Relaxed structures: In0.1875Al0.75Ga0.0625As/GaAs0.9375Sb0.0625 on GaAs(001)

Each layer is strained to the substrate's lattice, and an alloy is one quasirandom cell.

A superlattice of the two layers (Al18As47Ga26In4Sb), relaxed in r2SCAN:
96
Lattice="7.9917 0 0 0 7.9917 0 0 0 34.5952" pbc="T T T"
Al 4 0.003 0.75
Al 4 3.993 0.706
Ga 7.988 4.002 0.756
In 7.986 7.978 0.779
As 2.025 3.991 2.155
As 5.966 3.998 2.173
As 2.104 0.008 2.28
As 5.886 0 2.298
Al 2.031 2.034 3.645
Al 2.033 5.962 3.613
Al 5.959 2.032 3.655
Al 5.954 5.961 3.652
As 0.004 2.097 5.015
As 0.018 5.895 4.981
As 3.991 2.01 5.132
As 3.971 5.982 5.103
Al 0.023 4.013 6.529
Al 3.977 4.011 6.54
In 0.025 7.977 6.535
Al 3.972 7.977 6.545
As 5.989 4.096 7.904
As 2.01 3.997 7.999
As 5.896 7.893 8.02
As 2.096 0.004 8.116
Al 2.034 2.036 9.487
In 5.955 2.035 9.482
Al 2.03 5.961 9.483
Al 5.959 5.956 9.479
As 7.989 5.899 10.845
As 0.095 2.091 10.94
As 3.995 5.973 10.969
As 3.893 2.012 11.063
Ga 0.016 4.018 12.413
Al 3.98 4.014 12.449
In 0.015 7.966 12.418
Al 3.978 7.969 12.424
As 6.001 4 13.848
As 1.991 4.019 13.884
As 5.897 7.989 13.928
As 2.095 7.975 13.965
Al 2.007 2.018 15.315
Al 5.984 2.016 15.304
Al 5.982 5.977 15.311
Al 2.008 5.978 15.351
As 3.999 2.021 16.743
As 7.989 1.998 16.721
As 7.981 5.995 16.734
As 4.005 5.972 16.754
Ga 4 0.001 18.148
Ga 7.988 0.003 18.157
Ga 4 3.996 18.186
Ga 7.989 3.995 18.158
As 5.99 0 19.577
As 1.995 3.998 19.583
As 5.998 3.997 19.59
As 2.002 7.99 19.57
Ga 2.006 1.996 20.989
Ga 5.986 1.996 20.994
Ga 1.998 5.997 21.001
Ga 5.994 5.997 21.004
As 0.002 1.996 22.383
As 3.995 1.998 22.428
As 0.001 5.997 22.424
As 3.995 5.995 22.429
Ga 0.001 0.025 23.815
Ga 0.001 3.973 23.814
Ga 3.996 0 23.855
Ga 3.995 3.996 23.855
As 1.976 0.019 25.253
As 6.016 0.019 25.252
As 1.978 3.977 25.256
As 6.014 3.977 25.255
Ga 1.907 5.996 26.632
Ga 6.085 5.996 26.632
Ga 1.992 1.995 26.713
Ga 6 1.995 26.713
As 0 1.997 28.148
As 3.996 1.986 28.139
As 0.001 5.994 28.145
Sb 3.996 6.002 28.137
Ga 0.001 0.003 29.58
Ga 3.995 3.904 29.626
Ga 0.001 3.992 29.578
Ga 3.995 0.087 29.666
As 1.976 0.018 31.049
As 6.015 0.017 31.046
As 1.999 3.976 31.018
As 5.994 3.976 31.015
Ga 2.015 5.979 32.437
Ga 5.978 5.979 32.432
Ga 1.989 2.011 32.472
Ga 6.002 2.011 32.466
As 7.99 5.905 33.824
As 3.999 1.988 33.894
As 7.988 2.082 33.868
As 3.998 6.003 33.894
